Relaxed structures: amorphous Si oxynitride with 35% N

A learned potential made each cell by melting and quenching, and DFT then relaxed it at 0 K.

A cell of the glass, with its volume free (N22O41Si37), relaxed in r2SCAN+rVV10:
100
Lattice="10.8601 0 0 0 10.8601 0 0 0 10.8601" pbc="T T T"
Si 7.36 9.522 0.164
O 10.552 1.9 0.266
O 3.187 5.429 0.414
O 1.115 6.912 0.366
O 6.955 4.11 0.455
Si 2.871 10.571 0.484
O 6.13 1.527 0.623
O 8.665 10.352 0.642
O 0.729 4.316 0.805
N 4.424 10.015 0.796
Si 4.5 6.281 0.872
Si 0.551 0.77 1.036
Si 1.711 5.586 1.06
N 7.634 6.426 1.24
N 6.584 8.957 1.637
O 1.689 1.781 1.761
Si 6.8 5.027 1.755
O 4.196 7.575 1.838
O 5.214 5.255 1.925
Si 4.914 9.026 2.037
O 2.335 9.88 1.966
Si 9.142 10.192 2.189
N 10.77 10.606 2.225
Si 7.526 7.73 2.42
O 1.973 5.715 2.636
O 8.91 8.642 2.676
O 8.424 0.564 2.982
O 3.954 1.604 3.043
O 7.324 4.087 2.952
Si 1.253 10.079 3.154
Si 2.343 1.924 3.256
O 4.594 9.786 3.48
N 6.805 6.962 3.739
Si 4.679 0.474 4.025
N 1.752 0.554 4.105
Si 1.938 5.084 4.086
N 1.882 3.332 4.203
O 1.011 8.859 4.21
O 6.238 0.726 4.26
Si 7.812 0.969 4.396
Si 7.359 4.103 4.526
O 0.457 5.619 4.665
O 8.568 5.294 4.92
N 7.917 2.59 5.032
N 3.198 5.649 5.141
Si 7.596 6.966 5.153
O 5.912 4.59 5.262
O 8.367 8.321 5.376
O 8.565 0.04 5.508
N 3.985 0.861 5.557
Si 2.317 0.529 5.709
Si 10.119 5.137 5.655
Si 1.173 3.133 5.801
O 10.428 3.539 5.791
Si 4.704 5.497 5.879
Si 1.076 8.802 5.853
O 1.409 1.677 6.445
Si 8.819 9.531 6.357
O 2.1 9.944 6.368
O 7.109 6.448 6.644
N 1.416 7.3 6.626
Si 7.76 2.507 6.738
N 10.415 8.998 6.677
Si 2.477 5.955 6.809
N 1.755 4.324 6.905
Si 4.871 1.166 6.981
O 6.235 2.031 6.959
N 9.778 6.118 7.061
N 4.173 6.08 7.415
N 8.098 3.996 7.522
Si 10.764 7.494 7.488
O 5.316 10.581 7.505
O 8.93 1.733 7.6
O 7.817 9.558 7.63
Si 8.171 5.666 7.67
O 3.791 1.98 7.869
O 5.652 8.183 8.237
Si 6.337 9.642 8.321
Si 1.248 4.175 8.515
Si 9.006 3.007 8.678
O 1.646 5.739 8.831
Si 4.515 7.21 8.896
O 0.184 7.782 9.048
N 10.531 3.658 9.128
O 7.928 5.963 9.219
Si 3.612 2.364 9.45
N 3.084 7.873 9.415
N 2.061 3.118 9.621
O 5.087 3.117 9.737
Si 1.603 7.219 9.681
O 7.907 2.512 9.767
N 6.414 10.36 9.872
O 7.827 8.222 10.188
N 3.683 0.948 10.349
N 5.446 6.598 10.302
Si 7.186 6.748 10.441
Si 6.5 2.808 10.537
Si 0.559 3.149 10.549
Si 5.228 0.346 10.779
O 1.35 10.781 10.751

A cell of the glass, with its volume free (N22O41Si37), relaxed in r2SCAN+rVV10:
100
Lattice="10.7307 0 0 0 10.7307 0 0 0 10.7307" pbc="T T T"
Si 8.167 2.636 0.14
Si 4.164 0.16 0.155
Si 1.121 0.469 0.28
Si 9.659 9.073 0.256
O 2.605 10.532 0.41
O 7.658 4.141 0.615
O 6.885 1.814 0.786
Si 3.36 7.235 0.917
O 5.448 10.153 0.853
O 9.422 2.375 1.13
Si 5.401 2.287 1.229
O 1.793 6.807 1.207
O 9.118 6.031 1.327
Si 0.26 2.353 1.421
O 4.371 6.094 1.398
O 5.128 3.756 1.724
N 0.695 0.765 1.942
Si 8.046 4.97 1.935
O 3.684 8.524 1.865
N 9.743 9.339 1.908
O 0.652 3.666 2.316
Si 6.098 10.567 2.31
Si 5.076 5.145 2.516
N 5.227 1.27 2.603
N 6.715 5.718 2.711
O 7.655 10.676 2.707
Si 1.301 7.081 2.775
Si 0.272 10.11 2.791
N 1.326 8.789 3.033
O 8.92 4.203 3.088
Si 2.974 9.114 3.209
Si 8.731 9.597 3.259
O 3.005 10.73 3.256
Si 10.488 4.47 3.438
O 5.671 9.405 3.368
N 10.705 6.231 3.488
O 2.647 6.715 3.571
Si 4.075 1.07 3.823
N 8.214 8.042 3.764
N 4.284 5.011 4.039
Si 7.025 6.763 4.042
O 3.343 2.446 4.118
N 10.064 10.356 4.25
Si 9.518 7.086 4.438
Si 3.872 6.619 4.715
O 5.584 7.036 4.71
N 3.705 8.613 4.74
O 0.074 3.855 4.899
Si 5.198 9.509 4.923
Si 3.861 3.692 5.017
O 4.75 0.345 5.129
N 8.276 6.022 5.073
O 0.92 1.511 5.729
O 10.201 7.892 5.668
Si 0.279 10.702 5.705
O 5.249 3.278 5.818
O 1.554 9.61 5.888
O 6.347 9.143 5.967
Si 1.011 3.137 6.054
N 2.564 3.914 6.131
N 3.005 6.683 6.246
Si 2.708 8.395 6.189
Si 8.442 5.431 6.583
O 7.291 4.523 7.109
Si 5.732 3.99 7.205
O 10.212 10.608 7.154
Si 9.846 7.734 7.251
Si 3.013 5.078 7.413
O 4.72 5.254 7.382
N 9.774 5.97 7.423
O 0.241 3.536 7.47
N 3.568 9.062 7.512
Si 6.935 9.432 7.455
N 8.352 8.387 7.747
N 6.847 0.274 7.85
O 3.691 1.398 7.929
O 0.343 8.399 8.091
Si 3.24 10.626 8.113
O 1.655 5.636 8.209
Si 0.2 4.954 8.286
O 1.7 0.016 8.502
Si 7.112 1.705 8.537
N 5.802 2.87 8.47
Si 0.258 10.003 8.476
N 6.078 8.339 8.658
O 3.276 3.851 8.76
Si 4.448 8.5 8.925
Si 4.199 2.566 9.01
N 8.426 2.283 9.294
Si 7.613 7.953 9.278
O 4.254 10.144 9.414
O 8.029 6.45 9.706
O 10.33 5.011 9.813
O 3.704 7.627 10.074
N 10.657 10.227 10.156
Si 9.461 6.207 10.5
O 10.25 7.621 10.482
O 8.101 8.993 10.459
N 4.359 1.833 10.626
O 1.074 2.098 10.712

A cell of the glass, with its volume free (N22O41Si37), relaxed in r2SCAN+rVV10:
100
Lattice="11.1793 0 0 0 11.1793 0 0 0 11.1793" pbc="T T T"
Si 6.728 0.365 0.065
O 0.995 3.176 0.055
Si 6.894 4.959 0.27
O 8.067 3.872 0.429
N 0.766 9.536 0.651
Si 9.203 2.817 0.786
O 7.601 6.259 0.877
Si 2.361 8.703 0.897
O 5.646 4.255 1.01
N 5.793 10.966 1.197
O 8.497 1.446 1.434
O 5.906 8.133 1.356
Si 0.857 3.317 1.65
O 10.38 3.282 1.79
N 3.597 9.441 1.882
Si 5.295 9.567 1.926
O 1.461 4.749 2.111
Si 6.861 7.043 2.077
O 1.509 1.979 2.334
N 1.933 7.678 2.264
Si 0.227 9.861 2.266
O 10.673 0.232 2.438
O 10.717 6.373 2.454
Si 5.6 4.298 2.625
Si 9.102 0.789 2.831
Si 1.161 6.228 2.77
O 6.022 5.877 2.889
N 8.122 7.817 2.94
O 4.174 3.618 3.004
O 10.456 8.863 3.073
O 8.293 10.625 3.111
O 6.663 3.226 3.288
Si 9.756 7.413 3.269
Si 2.704 8.968 3.265
N 1.544 10.3 3.289
Si 1.088 0.798 3.409
N 5.902 9.4 3.605
Si 7.615 9.281 3.717
N 9.151 2.026 3.984
O 8.429 4.723 4.214
Si 7.893 3.171 4.326
N 1.676 6.116 4.442
Si 3.861 3.67 4.602
N 3.55 8.26 4.596
N 0.646 1.319 4.846
O 9.924 6.816 4.785
O 2.283 3.567 4.891
N 4.409 5.242 4.942
N 10.865 4.09 5.004
Si 5.203 8.704 5.012
Si 10.576 2.325 5.076
Si 3.198 6.602 5.093
Si 9.629 5.274 5.165
Si 1.222 4.689 5.347
O 7.996 9.074 5.286
O 4.541 2.403 5.401
O 5.886 7.292 5.484
O 7.719 0.277 5.971
N 7.615 2.943 6.025
O 3.4 0.042 6.234
Si 5.23 6.008 6.247
N 5.618 9.7 6.393
O 9.956 1.943 6.543
Si 7.319 9.957 6.467
Si 3.912 1.556 6.647
Si 8.404 1.526 6.721
O 9.088 5.263 6.694
N 3.663 6.544 6.842
O 1.305 5.213 6.887
Si 7.831 4.317 7.019
N 6.38 5.277 7.224
O 2.875 2.573 7.319
Si 4.415 10.465 7.328
Si 2.439 5.898 7.848
O 7.996 9.634 7.915
N 4.919 0.84 7.954
O 3.71 9.361 8.295
N 8.408 1.025 8.372
O 5.156 3.393 8.622
N 7.798 3.744 8.638
O 1.89 7.239 8.588
Si 6.262 4.527 8.736
O 0.928 2.689 8.842
Si 2.522 3.066 8.82
O 2.763 4.695 8.915
Si 2.509 8.638 9.118
Si 8.601 10.628 9.055
O 1.34 9.737 9.2
Si 5.037 1.918 9.304
Si 8.142 2.3 9.453
O 10.045 10.142 9.616
O 3.479 2.169 9.861
O 6.256 5.431 10.042
Si 0.182 2.219 10.185
N 6.531 1.767 10.269
Si 0.328 10.308 10.313
N 9.65 2.385 10.381
O 7.741 10.582 10.442
O 0.568 0.699 10.553
O 2.974 8.293 10.649

A cell of the glass, with its volume free (N22O41Si37), relaxed in r2SCAN+rVV10:
100
Lattice="10.8379 0 0 0 10.8379 0 0 0 10.8379" pbc="T T T"
N 5.811 4.656 0.067
O 3.215 1.18 0.373
O 6.862 7.434 0.443
Si 9.067 2.665 0.646
O 3.122 5.823 0.561
N 7.502 2.032 0.718
Si 6.567 5.954 0.938
Si 4.364 4.943 1.048
Si 1.505 5.907 0.997
Si 7.219 0.359 1.158
O 0.271 10.45 1.176
N 5.503 0.231 1.263
O 3.522 9.46 1.819
O 3.896 3.642 1.884
N 1.304 7.442 1.937
N 9.766 3.347 2.022
O 1.357 4.584 2.055
N 7.547 5.232 2.067
N 5.242 6.05 2.149
O 1.15 1.757 2.376
Si 4.81 10.176 2.526
Si 0.692 0.211 2.639
Si 0.557 3.279 2.583
Si 2.42 8.581 2.648
N 7.899 10.574 2.616
Si 8.998 4.718 2.672
O 9.947 5.981 2.827
N 5.806 8.802 2.992
Si 0.026 7.264 3.11
O 9.884 8.541 3.318
O 1.631 9.879 3.302
Si 6.451 5.087 3.412
Si 5.079 7.332 3.374
Si 3.887 3.727 3.514
O 10.291 0.266 3.702
Si 9.146 9.962 3.656
N 3.415 7.662 3.78
Si 6.768 9.981 3.799
O 5.494 3.835 3.853
O 3.079 5.05 4.042
N 5.402 0.154 4.125
O 3.191 2.395 4.088
O 0.28 3.524 4.147
O 8.075 4.377 4.103
O 0.904 6.881 4.43
N 6.069 6.404 4.501
Si 2.472 6.47 4.585
N 7.979 9.703 4.953
Si 2.773 2.124 5.659
Si 0.062 3.089 5.709
Si 8.569 4.332 5.687
Si 5.289 0.58 5.828
O 9.232 5.815 5.845
O 1.17 1.867 5.88
O 3.71 0.88 6.141
N 9.302 2.978 6.18
Si 6.39 6.346 6.174
N 2.578 6.405 6.295
O 6.087 1.984 6.391
N 3.168 3.568 6.443
O 0.632 4.486 6.381
O 6.977 4.626 6.402
Si 7.46 9.293 6.554
N 7.503 7.516 6.749
N 5.909 10.085 6.821
Si 2.087 4.867 6.858
O 5.075 6.387 7.089
Si 8.98 6.695 7.195
Si 3.703 7.25 7.195
Si 6.409 3.221 7.406
O 10.132 7.776 7.589
O 8.562 9.845 7.622
N 3.641 8.702 7.82
Si 3.531 3.5 8.104
O 5.106 3.828 8.139
O 8.698 5.583 8.35
Si 5.007 9.543 8.285
N 2.364 4.712 8.545
Si 9.5 8.925 8.583
N 7.482 3.162 8.737
O 3.15 2.096 8.76
O 10.529 3.758 8.824
Si 8.947 4.101 8.96
O 6.095 8.63 9.103
O 4.657 10.678 9.391
O 10.341 9.847 9.547
Si 0.984 4.465 9.636
O 8.582 8.035 9.565
O 1.251 0.661 9.675
Si 2.259 1.819 10.079
O 5.372 2.148 10.159
Si 7.236 8.603 10.227
Si 6.647 3.112 10.374
Si 10.824 0.179 10.515
O 1.544 3.173 10.544
N 0.519 5.749 10.541
O 8.682 4.036 10.608
Si 4.696 0.787 10.697
O 9.924 1.509 10.755
O 7.58 10.083 10.821

A cell of the glass, with its volume free (N22O41Si37), relaxed in r2SCAN+rVV10:
100
Lattice="10.7308 0 0 0 10.7308 0 0 0 10.7308" pbc="T T T"
Si 6.512 1.138 0.067
O 1.754 6.047 0.086
O 4.265 6.632 0.25
O 9.795 6.794 0.411
Si 9.372 0.913 0.546
O 10.511 2.024 0.466
O 4.342 9.558 0.547
O 7.947 1.684 0.641
O 1.48 10.415 0.552
O 6.562 8.02 0.711
Si 5.156 5.365 0.828
Si 3.025 3.083 1.062
N 4.281 4.033 1.089
O 5.592 1.41 1.358
Si 9.906 7.307 1.945
Si 0.673 10.047 1.905
N 9.753 10.629 1.894
N 0.485 8.359 2.124
N 2.494 2.102 2.241
N 5.733 6.128 2.296
Si 6.739 7.579 2.254
N 8.426 8.026 2.537
O 10.475 5.916 2.598
Si 6.091 1.244 2.891
O 3.026 7.557 2.896
Si 8.664 9.769 3.002
N 1.878 10.116 3.147
N 7.153 10.583 3.114
O 0.196 3.252 3.293
O 8.481 4.409 3.32
Si 4.531 7.001 3.311
N 5.654 8.292 3.428
Si 1.695 8.397 3.365
Si 10.099 4.657 3.491
N 4.77 0.457 3.648
Si 1.804 2.826 3.559
O 6.659 2.571 3.653
Si 3.041 0.395 3.943
Si 5.832 9.857 4.019
O 2.367 4.274 4.113
Si 7.435 3.794 4.396
O 9.368 9.651 4.479
O 2.242 1.668 4.662
O 4.092 6.222 4.663
N 0.847 8.042 4.817
O 6.302 4.741 5.109
N 10.461 5.113 5.084
O 3.322 10.04 5.193
Si 2.962 5.211 5.266
Si 10.364 9.05 5.625
O 6.291 9.77 5.578
Si 0.42 6.608 5.697
N 8.424 3.493 5.796
O 0.091 2.24 6.05
Si 10.117 3.728 6.041
O 1.877 6.011 6.161
O 3.889 4.35 6.269
Si 5.395 4.892 6.452
N 10 7.635 6.609
O 10.583 10.378 6.58
O 7.327 1.402 6.663
Si 6.523 0.007 6.829
Si 3.573 10.277 6.759
Si 0.634 1.025 7.032
Si 7.583 2.907 7.123
O 5.479 6.389 7.104
O 3.891 8.731 7.204
N 2.234 0.435 7.295
N 4.963 0.549 7.304
O 10.41 4.292 7.505
N 5.949 3.584 7.555
O 7.572 9.962 7.751
Si 4.561 7.464 7.953
Si 4.975 2.079 8.124
Si 9.57 7.333 8.236
O 3.48 2.603 8.34
O 8.647 5.98 8.442
N 0.75 1.849 8.649
O 3.39 6.523 8.592
Si 2.411 1.416 8.677
N 8.171 3.369 8.688
Si 9.377 4.551 8.708
O 0.255 6.866 8.91
O 5.457 8.189 9.104
O 8.85 8.44 9.155
Si 6.591 3.708 9.334
Si 8.136 9.877 9.258
N 5.917 2.148 9.561
O 3.213 0.473 9.741
O 9.291 0.139 9.822
Si 0.506 2.871 10.037
N 10.436 4.413 10.031
O 2.496 8.456 9.995
Si 2.941 6.893 10.11
N 6.746 10.271 10.228
Si 0.225 6.021 10.309
O 6.319 4.923 10.351
O 2.059 3.096 10.479
Si 5.672 8.968 10.516
Si 2.867 9.892 10.633

A cell of the glass, with its volume free (N22O41Si37), relaxed in r2SCAN+rVV10:
100
Lattice="11.0876 0 0 0 11.0876 0 0 0 11.0876" pbc="T T T"
O 0.079 7.225 0.177
O 4.45 3.423 0.267
Si 0.992 1.503 0.485
Si 3.903 4.94 0.481
N 0.392 3.094 0.628
O 4.733 9.799 0.572
O 2.576 1.602 0.877
Si 9.812 3.416 0.894
O 9.551 5.009 1.04
O 0.5 0.277 1.395
N 7.017 6.281 1.406
Si 1.254 9.927 1.366
Si 0.031 7.437 1.846
Si 8.568 5.837 2.012
Si 4.158 9.354 2.005
O 3.716 5.126 2.085
O 0.144 9.034 2.071
O 2.67 9.952 2.111
N 4.424 7.666 2.229
O 9.503 2.804 2.395
N 9.555 7.17 2.518
Si 6.118 7.186 2.555
Si 3.163 6.491 2.728
N 1.41 6.82 2.769
O 7.221 8.383 3.006
O 5.011 10.039 3.179
N 8.285 4.971 3.477
Si 8.705 3.339 3.707
Si 8.712 8.143 3.678
O 7.388 2.369 3.77
N 5.967 6.255 4
O 9.629 9.372 4.165
O 1.967 8.916 4.345
N 3.188 6.484 4.462
Si 1.689 7.326 4.468
Si 7.466 5.827 4.728
Si 4.946 10.028 4.789
Si 6.589 1.73 4.989
Si 4.739 6.816 5.026
O 5.045 2.44 5.074
N 8.355 7.282 5.175
N 5.96 0.188 5.309
O 9.33 3.385 5.253
N 3.425 10.961 5.264
N 8.992 0.574 5.441
Si 9.981 10.374 5.374
N 5.033 8.495 5.545
Si 2.015 10.029 5.514
O 0.491 10.622 5.569
Si 4.484 1.079 5.806
O 0.737 7.168 5.784
O 7.428 4.96 6.093
Si 8.326 3.695 6.527
O 5.181 6.234 6.49
N 7.301 2.278 6.565
Si 8.591 7.814 6.786
O 2.272 9.139 6.829
O 9.445 9.352 6.852
Si 8.61 0.921 6.985
Si 5.472 7.741 7.068
O 0.338 5.179 7.228
Si 0.371 6.794 7.348
N 4.645 1.262 7.505
O 9.834 7.096 7.614
N 7.076 8.067 7.635
O 1.923 0.792 7.839
O 7.385 0.325 7.929
O 0.363 2.713 7.901
Si 6.324 1.602 7.961
N 10 0.5 8.078
N 9.031 3.784 8.076
Si 10.719 4.103 8.205
O 4.292 7.839 8.181
Si 2.835 8.578 8.216
Si 3.397 0.535 8.494
Si 0.452 1.22 8.468
Si 9.71 9.969 8.51
N 1.452 7.503 8.654
N 3.305 9.985 9.063
O 6.743 2.588 9.159
Si 7.025 8.804 9.228
O 10.918 9.33 9.309
O 8.483 9.463 9.39
O 5.937 9.982 9.401
Si 7.951 3.682 9.562
O 0.124 4.648 9.66
O 2.383 3.008 9.852
N 7.396 5.144 9.915
N 4.211 0.955 9.995
O 0.637 0.991 10.06
Si 0.713 8.207 10.101
Si 4.571 10.351 10.178
O 6.688 7.738 10.347
Si 1.307 4.048 10.578
O 8.888 2.914 10.731
Si 3.521 2.233 10.805
Si 6.551 6.174 10.818
O 4.897 5.97 10.872
O 1.635 9.198 11.027
O 2.344 5.19 11.076
